Relaxed structures from a DFT study of an O vacancy near the interface of orthorhombic Hf0.5Zr0.5O2(100) on amorphous SiO2

They can include metastable forms and reference structures, such as a clean host or a free molecule. Learned potentials proposed many of the starting structures, and made any amorphous part.

A periodic cell (Hf25O173Si37Zr25, charge +1, net moment 1 μB), relaxed in r2SCAN:
260
Lattice="11.3069 0 0 0.0483 11.343 0 0 0 25.8547" pbc="T T T"
O 2.817 5.962 0.042
O 9.674 8.004 0.01
O 11.164 10.247 0.037
O 6.744 1.089 0.17
O 0.38 6.831 0.208
O 4.62 7.826 0.193
O 9.317 1.902 0.282
O 7.125 8.793 0.283
O 2.442 10.751 0.255
O 4.859 4.172 0.428
Zr 9.102 4.144 0.947
Hf 1.071 5.003 0.934
Zr 2.419 1.88 0.976
Zr 4.583 5.945 1.22
Zr 11.312 8.588 1.212
Zr 6.861 10.729 1.28
Hf 10.474 0.616 1.433
Hf 5.902 2.818 1.356
Hf 8.208 7.411 1.389
Hf 3.646 9.556 1.387
O 8.811 10.737 1.711
O 4.259 1.591 1.788
O 10.912 3.708 1.829
O 6.529 6.249 1.814
O 1.955 8.447 1.75
O 7.693 3.349 2.421
O 2.027 3.446 2.442
O 0.961 1.1 2.466
O 5.377 10.149 2.497
O 3.21 5.622 2.609
O 8.858 5.646 2.573
O 9.907 7.944 2.557
O 6.51 1.066 2.74
O 4.19 7.969 2.74
O 11.052 10.25 2.687
O 0.688 6.196 2.87
O 5.299 4.001 3.04
O 7.5 8.686 2.981
O 3.036 10.754 3.018
O 9.799 1.627 3.101
Zr 0.265 2.883 3.624
Zr 7.04 5.136 3.647
Zr 2.427 7.347 3.629
Zr 4.683 0.597 3.695
Zr 9.277 9.714 3.731
Hf 7.975 1.852 4.023
Hf 3.439 4.111 4.008
Hf 10.295 6.33 4.011
Hf 5.696 8.609 4.032
Hf 1.245 10.926 4.01
O 3.491 2.022 4.452
O 10.338 4.271 4.498
O 5.842 6.553 4.483
O 1.262 8.824 4.453
O 8.094 11.128 4.517
O 0.506 1.316 5.038
O 7.305 3.592 5.061
O 2.767 5.843 5.092
O 9.582 8.119 5.058
O 5.069 10.376 5.064
O 1.687 3.587 5.228
O 8.485 5.857 5.218
O 6.171 1.332 5.313
O 3.966 8.106 5.302
O 10.742 10.409 5.269
O 4.68 4.276 5.718
O 0.212 6.551 5.681
O 6.986 8.846 5.701
O 2.483 11.107 5.708
O 9.172 2.04 5.757
Zr 2.314 1.837 6.306
Zr 9.11 4.113 6.312
Zr 4.583 6.368 6.312
Zr 0.088 8.653 6.281
Zr 6.866 10.932 6.317
Hf 10.372 0.66 6.631
Hf 8.14 7.443 6.613
Hf 3.663 9.709 6.638
Hf 5.86 2.918 6.678
Hf 1.368 5.159 6.661
O 6.444 6.253 7.111
O 1.934 8.583 7.121
O 4.151 1.755 7.182
O 10.96 3.999 7.156
O 8.695 10.851 7.169
O 0.838 1.151 7.602
O 9.914 7.973 7.642
O 7.633 3.46 7.725
O 3.145 5.683 7.69
O 5.427 10.255 7.68
O 11.045 10.242 7.832
O 2.003 3.417 7.94
O 8.793 5.714 7.85
O 4.284 8.007 7.885
O 6.545 1.185 7.969
O 0.756 6.287 8.335
O 7.53 8.573 8.34
O 9.776 1.776 8.421
O 5.24 3.978 8.422
O 3.075 10.842 8.381
Zr 6.953 5.247 8.937
Zr 2.513 7.456 8.901
Zr 9.228 9.759 8.906
Zr 4.765 0.665 8.985
Zr 0.189 2.911 8.968
Hf 10.223 6.447 9.2
Hf 1.227 10.847 9.158
Hf 5.712 8.728 9.312
Hf 7.945 1.953 9.367
Hf 3.429 4.061 9.373
O 1.208 8.788 9.647
O 5.699 6.631 9.688
O 10.315 4.38 9.826
O 3.538 1.991 9.997
O 8.289 11.298 9.967
O 0.643 1.239 10.111
O 9.617 8.18 10.244
O 2.73 5.849 10.265
O 5.155 10.487 10.276
O 7.308 3.726 10.419
O 8.42 6.004 10.414
O 10.722 10.408 10.375
O 6.195 1.479 10.633
O 1.611 3.567 10.641
O 3.901 8.231 10.555
O 11.323 6.571 11.028
O 7.034 8.975 10.951
O 9.173 2.227 11.149
O 4.669 4.323 11.057
O 2.254 10.851 11.129
Zr 2.188 1.566 11.535
Zr 9.047 4.305 11.515
Zr 4.457 6.433 11.47
Zr 0.154 8.695 11.468
Hf 10.008 0.433 11.686
Zr 6.752 10.982 11.703
Hf 1.235 5.286 11.877
Hf 8.251 7.587 11.857
Hf 5.905 3.065 12.127
O 6.394 6.415 12.163
O 1.853 8.246 12.291
Hf 3.371 9.541 12.332
O 10.871 4.008 12.531
O 0.282 1.496 12.609
O 8.48 11.132 12.607
O 3.016 5.818 12.854
O 9.906 8.211 12.897
O 3.483 0.97 12.975
O 8.785 5.834 13.012
O 10.993 10.355 12.964
O 5.197 10.395 13.116
O 6.092 1.286 13.15
O 7.45 3.836 13.232
O 4.622 7.776 13.196
O 1.894 3.28 13.292
Si 0.279 2.879 13.428
O 7.304 8.322 13.544
O 4.527 3.422 13.582
Si 6.115 7.276 13.584
Si 4.81 0.51 13.807
O 0.805 5.866 13.796
Si 10.355 9.302 14.04
Si 7.809 5.176 14.159
O 2.717 9.876 14.191
Si 2.286 6.127 14.348
Si 3.164 3.508 14.408
O 6.489 6.052 14.625
O 0.327 8.722 14.824
O 11.007 2.643 14.866
O 9.224 9.622 15.149
O 2.893 4.885 15.198
O 2.561 7.447 15.206
Si 1.895 8.929 15.195
O 4.771 0.667 15.431
O 2.866 2.339 15.49
O 8.683 4.966 15.493
O 0.352 0.24 15.988
Si 11.05 1.715 16.191
Si 4.107 1.826 16.389
O 9.522 7.34 16.413
O 5.066 3.145 16.542
O 9.502 1.533 16.613
Si 9.223 8.927 16.632
Si 9.421 5.756 16.713
O 1.808 9.525 16.716
O 10.817 4.985 17.009
Si 0.559 10.45 17.166
O 0.556 2.585 17.283
O 7.509 3.068 17.333
O 7.798 9.124 17.43
O 10.467 9.633 17.419
Si 6.048 3.582 17.752
O 3.681 1.4 17.899
Si 8.707 2.156 17.871
Si 11.111 3.783 18.072
O 6.111 5.164 18.121
O 8.663 5.579 18.113
O 0.879 11.259 18.531
O 8.077 0.94 18.712
O 9.765 3.087 18.69
Si 7.086 8.9 18.899
Si 7.351 5.801 18.991
O 5.564 2.77 19.066
O 0.751 4.309 19.242
O 5.471 9.059 19.185
O 7.311 7.366 19.315
Si 4.263 1.86 19.362
O 1.324 6.897 19.662
O 7.803 9.937 19.911
Si 8.447 0.046 19.999
Si 0.316 10.918 20.006
O 10.072 11.235 20.113
O 4.719 0.546 20.162
O 0.542 9.345 20.207
Si 1.153 5.417 20.307
O 3.31 2.671 20.411
O 7.475 5.014 20.39
O 3.092 8.74 20.436
Si 1.576 8.198 20.603
Si 4.703 8.802 20.61
O 2.566 5.073 20.993
O 1 0.458 21.128
O 5.063 4.428 21.244
O 7.964 0.848 21.292
O 5.193 7.444 21.353
Si 3.565 3.911 21.457
O 0.045 5.505 21.501
Si 4.689 0.161 21.737
Si 6.598 4.617 21.68
O 5.086 9.937 21.708
O 1.157 7.791 22.131
O 7.197 3.245 22.26
O 3.257 0.387 22.4
Si 7.227 1.651 22.442
Si 1.684 0.638 22.559
O 5.735 1.049 22.592
Si 0.401 6.475 22.748
O 6.603 5.805 22.797
Si 5.482 6.973 22.871
O 3.402 3.612 23.051
O 1.387 2.106 23.18
O 4.136 6.406 23.576
O 10.398 6.741 23.649
O 1.546 5.806 23.69
O 1.185 10.895 23.653
O 8.097 1.411 23.794
O 6.007 8.213 23.8
Si 2.506 2.822 24.147
Si 2.754 6.644 24.41
O 3.306 1.715 25.003
Si 10.181 6.472 25.248
Si 1.109 11.071 25.242
Si 7.936 1.925 25.287
Si 5.727 8.738 25.287
O 1.857 3.557 25.509
O 10.68 4.83 25.542
O 7.432 3.426 25.643
O 5.177 10.207 25.726
O 0.619 1.194 25.806
O 8.63 5.917 25.801

A periodic cell (Hf25O173Si37Zr25, charge +1, net moment 1 μB), relaxed in r2SCAN:
260
Lattice="11.3069 0 0 0.0483 11.343 0 0 0 25.8547" pbc="T T T"
O 2.811 5.928 0.026
O 9.675 8.021 0.02
O 11.17 10.249 0.045
O 6.723 1.124 0.164
O 0.389 6.845 0.248
O 4.566 7.865 0.22
O 2.451 10.794 0.232
O 9.301 1.924 0.302
O 7.1 8.794 0.281
O 4.906 4.285 0.403
Zr 2.39 1.899 0.984
Zr 9.089 4.167 0.958
Hf 1.062 5.024 1.03
Zr 11.3 8.596 1.233
Hf 5.869 2.868 1.335
Zr 4.56 6.019 1.275
Zr 6.838 10.753 1.262
Hf 10.454 0.626 1.442
Hf 8.197 7.433 1.392
Hf 3.63 9.576 1.383
O 8.789 10.745 1.702
O 4.24 1.657 1.82
O 6.513 6.296 1.835
O 1.948 8.477 1.762
O 10.884 3.738 1.878
O 7.647 3.375 2.421
O 0.927 1.11 2.483
O 1.995 3.441 2.498
O 5.356 10.163 2.482
O 3.116 5.638 2.586
O 8.835 5.663 2.586
O 9.883 7.96 2.572
O 6.494 1.077 2.732
O 11.027 10.264 2.698
O 4.177 7.967 2.751
O 0.653 6.231 2.905
O 5.253 4.072 3.018
O 7.483 8.707 2.99
O 3.018 10.78 3.017
O 9.768 1.639 3.107
Zr 4.667 0.62 3.692
Zr 0.232 2.888 3.654
Zr 7.019 5.158 3.653
Zr 2.408 7.373 3.655
Zr 9.254 9.73 3.738
Hf 7.944 1.867 4.021
Hf 3.408 4.126 4.012
Hf 10.261 6.352 4.034
Hf 5.684 8.629 4.036
Hf 1.226 10.943 4.016
O 3.483 2.043 4.473
O 10.317 4.292 4.523
O 5.818 6.572 4.493
O 1.24 8.843 4.461
O 8.071 11.144 4.521
O 0.487 1.323 5.056
O 7.282 3.607 5.061
O 2.751 5.856 5.093
O 9.559 8.136 5.072
O 5.053 10.39 5.06
O 8.457 5.872 5.231
O 6.15 1.349 5.31
O 1.665 3.597 5.251
O 3.939 8.121 5.304
O 10.722 10.422 5.277
O 4.663 4.292 5.721
O 0.193 6.569 5.698
O 6.965 8.857 5.708
O 2.469 11.12 5.712
O 9.152 2.052 5.761
Zr 2.3 1.847 6.318
Zr 9.092 4.124 6.32
Zr 4.568 6.38 6.317
Zr 0.069 8.669 6.293
Zr 6.849 10.948 6.317
Hf 10.352 0.671 6.638
Hf 8.12 7.457 6.624
Hf 3.646 9.722 6.641
Hf 5.842 2.933 6.678
Hf 1.346 5.171 6.671
O 6.426 6.263 7.12
O 1.917 8.595 7.128
O 4.137 1.769 7.19
O 10.941 4.011 7.172
O 8.679 10.854 7.172
O 0.822 1.159 7.612
O 7.615 3.47 7.73
O 3.128 5.693 7.693
O 9.899 7.981 7.653
O 5.411 10.264 7.678
O 11.028 10.251 7.839
O 8.778 5.723 7.86
O 4.268 8.017 7.887
O 6.534 1.193 7.959
O 1.987 3.425 7.953
O 0.742 6.294 8.349
O 7.515 8.579 8.346
O 9.762 1.783 8.425
O 5.226 3.987 8.426
O 3.06 10.854 8.385
Zr 6.94 5.256 8.945
Zr 2.501 7.462 8.907
Zr 9.215 9.763 8.911
Zr 4.756 0.674 8.983
Zr 0.179 2.915 8.977
Hf 10.209 6.453 9.21
Hf 1.214 10.852 9.163
Hf 5.697 8.732 9.313
Hf 7.931 1.96 9.362
Hf 3.417 4.067 9.379
O 5.684 6.636 9.692
O 1.193 8.792 9.65
O 10.309 4.384 9.84
O 3.525 1.996 10.002
O 8.265 11.301 9.958
O 0.629 1.242 10.122
O 2.719 5.854 10.273
O 9.608 8.186 10.254
O 5.149 10.493 10.267
O 7.303 3.731 10.422
O 8.41 6.008 10.422
O 10.707 10.412 10.38
O 6.181 1.488 10.611
O 3.891 8.238 10.56
O 1.599 3.57 10.653
O 11.31 6.571 11.042
O 7.024 8.972 10.953
O 4.664 4.329 11.057
O 2.234 10.848 11.132
O 9.161 2.223 11.152
Zr 2.18 1.565 11.539
Zr 9.044 4.303 11.522
Zr 4.447 6.438 11.476
Zr 0.149 8.698 11.474
Hf 10.01 0.436 11.697
Zr 6.76 10.982 11.677
Hf 1.223 5.284 11.887
Hf 8.247 7.592 11.868
Hf 5.904 3.066 12.112
O 6.387 6.417 12.165
O 1.849 8.241 12.293
Hf 3.361 9.545 12.336
O 0.278 1.492 12.621
O 10.861 3.996 12.56
O 8.483 11.113 12.6
O 3.012 5.803 12.858
O 9.907 8.212 12.911
O 3.486 0.938 12.96
O 8.778 5.835 13.011
O 11.003 10.354 12.972
O 6.101 1.276 13.116
O 5.211 10.375 13.086
O 7.445 3.833 13.229
O 4.614 7.771 13.203
O 1.899 3.26 13.299
Si 0.282 2.869 13.45
O 4.529 3.402 13.572
Si 6.108 7.273 13.589
O 7.301 8.315 13.558
Si 4.828 0.488 13.772
O 0.806 5.849 13.813
Si 10.372 9.3 14.052
Si 7.801 5.175 14.155
O 2.731 9.86 14.205
Si 3.173 3.485 14.408
Si 2.292 6.103 14.356
O 6.479 6.044 14.625
O 0.345 8.716 14.831
O 11.054 2.61 14.902
O 2.899 4.858 15.203
O 2.575 7.423 15.21
Si 1.914 8.906 15.207
O 9.254 9.632 15.17
O 4.815 0.629 15.391
O 2.9 2.305 15.485
O 8.685 4.966 15.48
O 0.442 0.221 16.052
Si 11.12 1.689 16.232
Si 4.159 1.779 16.351
O 9.56 7.336 16.396
O 5.11 3.102 16.519
Si 9.261 8.92 16.645
O 9.578 1.471 16.657
Si 9.45 5.751 16.684
O 1.842 9.472 16.74
O 10.838 4.961 16.961
Si 0.615 10.412 17.216
O 0.607 2.583 17.32
O 7.573 3.024 17.283
O 7.835 9.106 17.442
O 10.508 9.612 17.445
Si 6.111 3.521 17.721
O 3.764 1.288 17.845
Si 8.758 2.128 17.88
Si 11.136 3.796 18.063
O 6.163 5.099 18.112
O 8.706 5.581 18.093
O 0.961 11.177 18.6
O 8.108 0.936 18.743
O 9.796 3.091 18.687
Si 7.124 8.88 18.912
O 5.656 2.662 19.015
Si 7.392 5.771 18.97
O 0.751 4.386 19.219
O 5.516 9.067 19.224
Si 4.328 1.782 19.294
O 7.309 7.334 19.301
O 1.386 6.954 19.723
O 7.871 9.903 19.918
Si 8.489 0.025 20.016
Si 0.367 10.94 20.085
O 10.117 11.25 20.113
O 4.733 0.519 20.192
O 3.328 2.677 20.211
Si 1.166 5.457 20.314
O 7.554 4.996 20.373
O 0.581 9.388 20.426
O 3.132 8.794 20.47
Si 4.74 8.809 20.644
Si 1.638 8.224 20.71
O 2.555 5.019 21.01
O 5.098 4.454 21.055
O 1.006 0.577 21.162
O 7.988 0.791 21.324
Si 3.626 3.86 21.292
O 5.178 7.425 21.372
O 0.04 5.567 21.485
Si 6.608 4.587 21.607
Si 4.704 0.146 21.772
O 5.131 9.928 21.755
O 7.165 3.206 22.197
O 1.297 7.741 22.237
O 3.266 0.377 22.42
Si 7.239 1.625 22.445
Si 1.709 0.72 22.596
O 5.757 1.016 22.627
O 6.582 5.738 22.764
Si 0.443 6.457 22.779
O 3.607 3.398 22.852
Si 5.464 6.903 22.871
O 1.479 2.182 23.257
O 4.107 6.313 23.546
O 1.5 5.623 23.675
O 10.452 6.755 23.683
O 1.168 10.959 23.655
O 8.115 1.444 23.801
O 5.964 8.122 23.834
Si 2.649 2.935 24.16
Si 2.958 5.509 24.328
O 3.43 1.853 25.068
Si 1.093 11.094 25.247
Si 7.928 1.954 25.293
Si 10.2 6.486 25.278
Si 5.695 8.728 25.293
O 1.797 3.529 25.616
O 7.428 3.456 25.636
O 10.678 4.85 25.593
O 5.172 10.218 25.697
O 0.599 1.206 25.821
O 8.629 5.94 25.81

A periodic cell (Hf25O173Si37Zr25), relaxed in r2SCAN:
260
Lattice="11.3069 0 0 0.0483 11.343 0 0 0 25.8547" pbc="T T T"
O 9.642 8.045 0.029
O 6.726 1.14 0.142
O 1.643 3.564 0.12
O 11.143 10.257 0.051
O 0.382 6.9 0.235
O 4.487 7.897 0.228
O 2.436 10.796 0.158
O 9.297 1.97 0.32
O 7.048 8.791 0.256
O 4.96 4.333 0.371
Zr 2.336 1.976 0.907
Zr 9.074 4.215 0.967
Hf 1.071 5.116 1.132
Zr 4.484 6.026 1.234
Zr 11.258 8.605 1.248
Zr 6.807 10.759 1.232
Hf 5.84 2.892 1.315
Hf 10.435 0.645 1.431
Hf 8.143 7.454 1.387
Hf 3.586 9.605 1.353
O 8.758 10.765 1.69
O 4.204 1.74 1.841
O 6.447 6.349 1.845
O 1.915 8.525 1.772
O 10.811 3.873 1.989
O 7.59 3.409 2.427
O 5.305 10.196 2.445
O 0.874 1.148 2.468
O 2.995 5.666 2.529
O 8.77 5.709 2.612
O 9.815 7.999 2.577
O 6.47 1.087 2.72
O 1.931 3.443 2.689
O 10.995 10.29 2.705
O 4.14 7.991 2.756
O 5.185 4.143 3.001
O 0.598 6.373 2.958
O 7.43 8.772 2.978
O 2.98 10.825 3
O 9.723 1.664 3.101
Zr 6.955 5.196 3.64
Zr 4.623 0.664 3.656
Zr 0.18 2.919 3.679
Zr 2.372 7.425 3.662
Zr 9.216 9.77 3.725
Hf 7.905 1.901 4.009
Hf 3.356 4.152 4.014
Hf 5.642 8.667 4.019
Hf 1.195 10.988 4.004
Hf 10.2 6.4 4.052
O 3.486 2.077 4.522
O 5.782 6.617 4.51
O 1.223 8.898 4.48
O 8.043 11.181 4.527
O 10.302 4.361 4.583
O 5.025 10.425 5.041
O 0.465 1.346 5.069
O 7.253 3.642 5.061
O 2.72 5.887 5.08
O 9.523 8.177 5.079
O 6.125 1.384 5.308
O 1.641 3.618 5.327
O 8.405 5.911 5.251
O 3.904 8.156 5.313
O 10.685 10.457 5.276
O 4.646 4.334 5.739
O 0.158 6.617 5.727
O 6.93 8.887 5.707
O 2.444 11.151 5.713
O 9.135 2.092 5.756
Zr 2.283 1.873 6.331
Zr 9.064 4.163 6.319
Zr 4.542 6.409 6.312
Zr 0.045 8.708 6.289
Zr 6.82 10.979 6.301
Hf 10.325 0.703 6.63
Hf 8.085 7.494 6.625
Hf 3.617 9.755 6.631
Hf 5.818 2.966 6.669
Hf 1.307 5.204 6.676
O 6.394 6.302 7.141
O 1.891 8.63 7.141
O 4.119 1.811 7.214
O 10.907 4.05 7.209
O 8.653 10.881 7.172
O 0.791 1.187 7.622
O 7.587 3.498 7.737
O 3.095 5.723 7.691
O 9.871 8.012 7.659
O 5.381 10.295 7.666
O 11.006 10.279 7.837
O 8.748 5.754 7.872
O 4.242 8.045 7.897
O 6.519 1.216 7.952
O 1.961 3.45 7.99
O 9.74 1.807 8.431
O 5.207 4.019 8.439
O 0.721 6.324 8.373
O 7.49 8.613 8.353
O 3.037 10.893 8.387
Zr 6.917 5.282 8.947
Zr 2.479 7.482 8.908
Zr 9.197 9.786 8.901
Zr 4.742 0.702 8.972
Zr 0.158 2.938 8.984
Hf 10.184 6.479 9.211
Hf 1.192 10.878 9.156
Hf 7.909 1.987 9.35
Hf 5.673 8.753 9.307
Hf 3.399 4.089 9.384
O 5.663 6.661 9.707
O 1.176 8.818 9.652
O 10.298 4.409 9.859
O 3.511 2.017 10.018
O 8.239 11.32 9.952
O 0.617 1.262 10.132
O 2.708 5.875 10.282
O 9.592 8.209 10.257
O 5.142 10.514 10.25
O 7.295 3.752 10.428
O 8.395 6.026 10.432
O 10.685 10.435 10.378
O 6.164 1.514 10.59
O 3.879 8.262 10.578
O 1.585 3.589 10.68
O 7.005 8.978 10.959
O 4.655 4.346 11.068
O 11.292 6.591 11.052
O 2.206 10.857 11.135
O 9.145 2.236 11.156
Zr 2.169 1.579 11.541
Zr 9.038 4.317 11.525
Zr 4.438 6.456 11.487
Zr 0.137 8.719 11.468
Zr 6.765 10.995 11.642
Hf 10 0.453 11.7
Hf 1.207 5.304 11.89
Hf 8.234 7.605 11.873
Hf 5.904 3.081 12.097
O 6.381 6.412 12.176
O 1.834 8.247 12.293
Hf 3.341 9.561 12.328
O 0.264 1.498 12.63
O 10.858 4 12.576
O 8.479 11.107 12.593
O 3.482 0.908 12.95
O 3.003 5.795 12.865
O 9.905 8.216 12.911
O 8.777 5.842 13.016
O 5.219 10.358 13.042
O 11.001 10.359 12.974
O 6.103 1.272 13.076
O 7.447 3.834 13.235
O 4.609 7.756 13.225
O 1.909 3.231 13.319
Si 0.285 2.873 13.46
O 4.536 3.384 13.573
Si 6.105 7.262 13.602
O 7.297 8.306 13.573
Si 4.843 0.467 13.728
O 0.804 5.829 13.834
Si 10.379 9.297 14.05
Si 7.81 5.172 14.161
O 2.745 9.841 14.215
Si 3.188 3.456 14.421
Si 2.294 6.076 14.367
O 6.488 6.035 14.64
O 0.354 8.715 14.828
O 11.083 2.608 14.921
O 2.905 4.83 15.212
O 2.575 7.397 15.219
Si 1.924 8.884 15.21
O 9.259 9.616 15.171
O 4.869 0.579 15.342
O 2.958 2.27 15.502
O 8.709 4.958 15.478
O 0.526 0.205 16.028
Si 11.203 1.669 16.236
Si 4.235 1.711 16.325
O 9.605 7.315 16.394
O 5.188 3.029 16.519
Si 9.284 8.896 16.64
O 9.676 1.4 16.68
Si 9.501 5.726 16.676
O 1.855 9.434 16.749
O 10.89 4.933 16.943
Si 0.638 10.397 17.203
O 0.685 2.576 17.316
O 7.672 2.938 17.254
O 7.859 9.062 17.441
O 10.524 9.61 17.429
Si 6.212 3.419 17.713
O 3.9 1.124 17.795
Si 8.854 2.064 17.893
Si 11.202 3.782 18.063
O 6.255 4.993 18.111
O 8.779 5.55 18.093
O 0.951 11.187 18.577
O 9.871 3.058 18.686
O 8.232 0.872 18.77
Si 7.168 8.827 18.92
O 5.799 2.497 18.98
Si 7.461 5.709 18.97
Si 4.415 1.693 19.233
O 0.789 4.387 19.229
O 5.564 9.019 19.24
O 7.334 7.273 19.284
O 1.571 6.871 19.788
O 3.382 2.744 19.893
O 7.952 9.837 19.913
Si 0.436 10.887 20.081
Si 8.613 11.303 20.058
O 10.189 11.197 20.238
O 4.706 0.531 20.29
O 0.639 9.313 20.319
O 7.653 4.959 20.381
Si 1.222 5.397 20.379
O 3.179 8.823 20.515
Si 1.704 8.19 20.73
Si 4.79 8.756 20.667
O 5.146 4.528 20.818
O 1.171 0.492 21.116
Si 3.748 3.777 21.095
O 2.537 4.832 21.135
O 8.002 0.721 21.343
O 5.147 7.353 21.389
Si 6.602 4.548 21.535
O 0.046 5.599 21.48
O 5.26 9.868 21.744
Si 4.755 0.063 21.845
O 7.063 3.117 22.09
O 1.286 7.765 22.251
O 3.322 0.149 22.541
Si 7.248 1.571 22.453
O 4.004 3.002 22.492
Si 1.799 0.668 22.586
O 5.831 0.865 22.733
O 6.537 5.642 22.738
Si 0.421 6.479 22.802
Si 5.383 6.777 22.887
O 1.707 2.188 23.129
O 4.051 6.124 23.515
O 1.087 11.002 23.626
O 1.419 5.638 23.712
O 10.407 6.79 23.678
O 8.164 1.513 23.793
Si 3.018 2.96 23.833
O 5.879 8.004 23.854
Si 2.876 5.253 24.279
O 3.499 2.004 25.049
Si 1.052 11.1 25.223
Si 7.934 1.99 25.293
Si 10.176 6.516 25.281
Si 5.637 8.71 25.274
O 7.421 3.483 25.63
O 10.639 4.904 25.634
O 5.148 10.222 25.648
O 0.56 1.211 25.785
O 2.812 5.824 25.818
O 8.579 5.978 25.815
